Relaxed structures: In0.4375Ga0.5625As/AlAs0.4375Sb0.5625 on In0.25Al0.75As(001)

Each layer is strained to the substrate's lattice, and an alloy is one quasirandom cell.

Bulk AlAs0.4375Sb0.5625, strained in its (001) plane (16 Al, 7 As and 9 Sb atoms), relaxed in r2SCAN+rVV10:
32
Lattice="8.1614 0 0 0 8.1614 0 0 0 12.2059" pbc="T T T"
Al 0.029 4.08 0.558
Al 0.104 0.01 0.654
Al 4.065 3.954 0.666
Al 3.964 0.116 0.761
Sb 6.15 0.04 2.233
As 1.997 0.053 2.222
Sb 6.163 4.037 2.229
Sb 2.009 4.051 2.241
Al 2.035 6.238 3.666
Al 1.936 1.946 3.79
Al 6.117 6.12 3.81
Al 6.25 2.037 3.932
As 0.069 2.023 5.373
Sb 4.039 2.027 5.365
Sb 0.052 6.131 5.367
Sb 4.019 6.136 5.369
Al 0.103 0.108 6.89
Al 0.117 3.966 6.873
Al 3.965 0.003 7.011
Al 3.951 4.077 6.991
Sb 6.154 0.034 8.436
Sb 6.152 4.044 8.443
As 1.992 0.033 8.457
As 1.992 4.045 8.459
Al 1.938 6.122 9.813
Al 2.024 2.036 9.916
Al 6.25 6.136 10.01
Al 6.119 2.021 10.113
As 0.05 2.021 11.412
As 4.017 2.008 11.402
As 0.076 6.147 11.419
Sb 4.037 6.14 11.417

A superlattice of the two layers (24 Al, 33 As, 14 Ga, 10 In and 15 Sb atoms), relaxed in r2SCAN:
96
Lattice="8.1614 0 0 0 8.1614 0 0 0 36.0303" pbc="T T T"
In 0.001 4.036 0.735
In 8.13 0.03 0.788
Ga 4.072 4.09 0.787
Ga 4.104 8.151 0.877
As 2.128 4.15 2.235
As 6.027 4.068 2.265
As 2.108 8.085 2.278
As 6.047 0.015 2.362
Ga 6.065 2.074 3.724
Ga 2.074 6.099 3.695
Ga 6.091 6.091 3.686
In 2.083 2.054 3.771
As 8.158 6.033 5.033
As 4.088 6.115 5.13
As 8.039 2.138 5.157
As 4.196 2.041 5.282
Ga 4.111 4.122 6.58
Ga 8.117 4.124 6.576
Ga 4.124 8.115 6.583
In 8.121 8.128 6.597
As 2.046 4.087 7.901
As 2.155 0.002 7.998
As 6.099 4.189 8.022
As 6.006 8.057 8.121
In 2.117 2.075 9.56
In 6.062 2.069 9.564
In 2.105 6.094 9.558
Ga 6.059 6.096 9.556
As 8.055 6.109 10.924
As 0.009 2.049 11.056
As 4.193 6.091 11.152
As 4.092 2.064 11.278
Ga 4.13 4.118 12.638
In 8.11 4.127 12.592
Ga 4.121 8.121 12.577
In 8.125 8.113 12.559
As 2.126 4.205 14.02
As 2.135 8.038 13.992
As 6.029 8.152 14.112
As 6.034 4.088 14.184
In 2.068 2.034 15.447
Ga 6.078 2.007 15.523
Ga 2.092 6.13 15.508
Ga 6.074 6.154 15.547
As 8.081 2.013 16.936
As 0.016 6.155 16.871
As 4.147 2.012 17.014
As 4.068 6.147 16.994
Al 8.132 4.1 18.232
Al 4.106 4.07 18.324
Al 0.056 8.149 18.339
Al 4.011 0.01 18.424
As 2.005 0.033 19.841
Sb 2.007 4.061 19.85
Sb 6.145 0.001 19.95
Sb 6.153 4.073 19.941
Al 2.025 6.233 21.305
Al 1.958 1.944 21.399
Al 6.121 6.116 21.544
Al 6.241 2.037 21.589
As 0.087 2.021 22.99
Sb 4.033 2.027 23.015
Sb 0.077 6.128 23.041
Sb 3.991 6.134 23.035
Al 0.111 0.119 24.528
Al 0.124 3.951 24.51
Al 3.943 4.072 24.643
Al 3.959 0.008 24.664
As 1.986 0.037 26.099
Sb 6.162 0.037 26.073
As 1.985 4.04 26.1
Sb 6.158 4.044 26.075
Al 1.935 6.121 27.442
Al 2.016 2.037 27.545
Al 6.264 6.135 27.644
Al 6.131 2.026 27.746
As 4.011 2.01 28.998
Sb 4.036 6.138 29.028
As 0.061 2.026 29.054
As 0.087 6.144 29.062
Al 0.051 4.08 30.416
Al 0.118 0.013 30.494
Al 4.047 3.945 30.465
Al 3.951 0.125 30.555
Sb 6.126 0.058 32.009
Sb 6.137 4.015 32.015
As 2.023 0.064 32.06
Sb 2.041 4.048 32.105
Al 6.058 6.122 33.537
Al 2.102 6.255 33.509
Al 1.963 1.938 33.663
Al 6.222 2.029 33.731
Sb 0.001 6.14 35.02
As 0.03 2.007 35.132
Sb 4.082 6.156 35.237
Sb 4.073 2.006 35.265
